Relaxed structures: In0.375Ga0.625As0.875Sb0.125/In0.0625Al0.5625Ga0.375As0.4375Sb0.5625 on InP(001)

Each layer is strained to the substrate's lattice, and an alloy is one quasirandom cell.

Bulk In0.0625Al0.5625Ga0.375As0.4375Sb0.5625, strained in its (001) plane (9 Al, 7 As, 6 Ga, 1 In and 9 Sb atoms), relaxed in r2SCAN+rVV10:
32
Lattice="8.3226 0 0 0 8.3226 0 0 0 12.0338" pbc="T T T"
Al 8.312 8.203 0.574
Ga 4.181 0.008 0.728
Ga 0.08 4.222 0.693
Ga 4.056 4.148 0.838
Sb 2.034 0.076 2.194
As 2.013 4.088 2.195
Sb 6.286 4.176 2.274
Sb 6.301 8.304 2.276
Al 1.956 2.2 3.759
In 1.993 6.144 3.776
Al 6.373 2.084 3.878
Al 6.365 6.238 3.906
As 0.046 2.119 5.333
Sb 4.125 2.121 5.31
Sb 4.212 6.224 5.39
As 8.286 6.222 5.421
Al 0.092 0.02 6.704
Al 0.008 4.156 6.794
Al 4.037 0.014 6.895
Ga 4.163 4.167 6.956
As 2.043 4.172 8.248
As 6.294 4.182 8.241
As 2.011 8.306 8.265
Sb 6.281 8.317 8.278
Ga 2.059 2.088 9.608
Al 6.251 2.218 9.675
Ga 1.991 6.225 9.686
Al 6.351 6.117 9.772
Sb 0.015 2.104 11.206
Sb 4.137 2.118 11.218
As 0.033 6.178 11.208
Sb 4.133 6.203 11.243

A superlattice of the two layers (13 Al, 32 As, 24 Ga, 11 In and 16 Sb atoms), relaxed in r2SCAN:
96
Lattice="8.3226 0 0 0 8.3226 0 0 0 35.6357" pbc="T T T"
In 0.016 0.042 0.766
In 8.318 4.134 0.788
In 4.131 0.066 0.927
Ga 4.161 4.108 0.918
As 2.153 4.138 2.338
As 6.167 4.122 2.315
As 6.277 0.044 2.395
As 2.032 0.029 2.463
Ga 6.23 6.222 3.646
Ga 6.236 2.109 3.75
Ga 2.097 6.21 3.724
Ga 2.091 2.121 3.805
As 8.288 6.147 5.006
As 8.291 2.188 5.115
As 4.202 6.244 5.074
As 4.199 2.08 5.171
Ga 4.247 4.201 6.494
Ga 8.22 4.211 6.505
Ga 4.248 8.281 6.508
In 8.241 8.288 6.531
Sb 2.074 4.236 7.966
As 6.229 4.253 7.954
Sb 2.191 8.243 8.095
As 6.131 8.224 8.07
In 6.198 2.114 9.5
Ga 6.199 6.198 9.491
In 2.115 2.123 9.719
Ga 2.112 6.192 9.669
As 8.278 6.234 10.895
As 4.199 6.124 11.019
As 8.258 2.07 11.104
As 4.224 2.191 11.221
Ga 4.191 4.211 12.596
In 8.3 4.214 12.571
In 4.197 8.266 12.568
In 8.286 8.253 12.584
As 2.179 4.192 14.033
As 6.151 4.203 14.079
As 2.091 8.293 14.115
As 6.231 8.284 14.199
Ga 2.116 2.099 15.403
Ga 6.216 2.122 15.431
Ga 2.12 6.222 15.467
Ga 6.209 6.199 15.532
As 0.008 2.114 16.734
As 4.164 2.093 16.833
As 0.025 6.193 16.814
As 4.141 6.22 16.916
Al 8.316 0.017 18.06
Ga 4.179 0.022 18.215
Ga 0.056 4.124 18.189
Ga 4.1 4.127 18.281
As 2.038 4.051 19.636
Sb 2.036 0.105 19.679
Sb 6.304 0.012 19.757
Sb 6.284 4.149 19.775
In 1.993 6.13 21.2
Al 1.981 2.209 21.251
Al 6.364 2.08 21.389
Al 6.379 6.245 21.358
As 0.056 2.122 22.808
Sb 4.127 2.117 22.814
Sb 4.211 6.222 22.833
As 8.299 6.219 22.869
Al 0.096 0.014 24.165
Al 0.011 4.163 24.259
Ga 4.164 4.178 24.427
Al 4.034 8.319 24.365
As 2.041 4.177 25.716
As 6.3 4.189 25.707
As 2.008 8.301 25.729
Sb 6.284 8.313 25.739
Ga 2.055 2.086 27.073
Al 6.257 2.22 27.136
Al 6.358 6.119 27.24
Ga 1.991 6.227 27.153
Sb 0.015 2.099 28.682
Sb 4.137 2.123 28.672
As 0.037 6.184 28.678
Sb 4.135 6.202 28.699
Al 8.308 8.197 30.094
Ga 4.185 0.01 30.207
Ga 0.088 4.229 30.196
Ga 4.043 4.152 30.329
Sb 2.052 0.072 31.688
As 2.016 4.109 31.711
Sb 6.278 4.19 31.751
Sb 6.28 8.297 31.781
Al 1.968 2.195 33.245
Al 6.358 2.101 33.345
In 2.025 6.168 33.313
Al 6.325 6.227 33.414
As 0.034 2.103 34.75
Sb 4.133 2.181 34.787
As 8.264 6.239 34.875
Sb 4.224 6.157 34.976
